Relaxed structures from a DFT study of the aqueous cleavage of the In-N bond of InCl2(H2O)-NH2 (a cluster model of InN) by HBr; 3 further explicit waters, its parts already together

They can include metastable forms and fragments. Learned potentials proposed many of the starting structures.

The reactants' complex (1 Br, 2 Cl, 11 H, 1 In, 1 N and 4 O atoms, singlet), relaxed in B3LYP-D4 in a continuum of water:
20
pbc="F F F"
O 0.016 -1.898 1.098
In -0.429 0.34 1.226
Cl -2.661 -0.109 2.172
Cl 0.934 0.513 3.264
N -0.72 2.555 0.951
Br 2.769 -2.339 -0.61
O 1.48 0.621 -0.02
O 0.171 -1.41 -2.493
O -1.29 0.084 -0.856
H 0.867 -2.111 0.635
H -2.181 -0.302 -0.862
H 0.979 -1.722 -2.027
H -1.312 2.759 0.14
H 0.171 3.039 0.809
H 1.976 -0.221 -0.183
H 1.296 0.98 -0.905
H -0.667 -2.384 0.604
H 0.503 -0.889 -3.242
H -0.735 -0.484 -1.473
H -1.168 2.977 1.77

The products' complex (1 Br, 2 Cl, 11 H, 1 In, 1 N and 4 O atoms, singlet), relaxed in B3LYP-D4 in a continuum of water:
20
pbc="F F F"
O -0.32 0.841 -1.416
In -1.897 0.823 0.311
Cl -3.585 1.15 -1.419
Cl -0.779 2.872 1.049
N 1.518 -0.855 1.217
Br -3.52 0.561 2.403
O -1.111 -1.11 0.593
O 2.085 1.536 -0.278
O -0.274 -1.88 -1.821
H 0.576 1.088 -1.083
H -0.988 -2.211 -2.386
H 2.884 1.708 -0.801
H 1.678 -0.747 2.223
H 2.051 -1.663 0.88
H 0.48 -0.998 1.024
H -1.637 -1.603 1.241
H -0.233 -0.086 -1.749
H 1.906 2.359 0.206
H -0.673 -1.788 -0.914
H 1.837 0.001 0.721

An intermediate (1 Br, 2 Cl, 11 H, 1 In, 1 N and 4 O atoms, singlet), relaxed in B3LYP-D4 in a continuum of water:
20
pbc="F F F"
O -1.145 -0.072 1.037
In -0.358 1.547 -0.443
Cl 0.463 2.879 -2.38
Cl 1.709 1.751 0.971
N -2.158 0.837 -1.627
Br -1.802 3.352 0.827
O 0.599 -0.317 -1.463
O 2.621 -1.239 1.812
O 0.458 -2.157 0.496
H -0.643 -0.924 0.946
H 1.273 -1.995 1.039
H 2.394 -0.305 1.619
H -1.903 0.092 -2.282
H -2.569 1.598 -2.175
H 0.613 -1.103 -0.857
H 1.519 -0.178 -1.74
H -1.07 0.181 1.972
H 2.595 -1.305 2.78
H 0.297 -3.113 0.484
H -2.892 0.469 -1.015
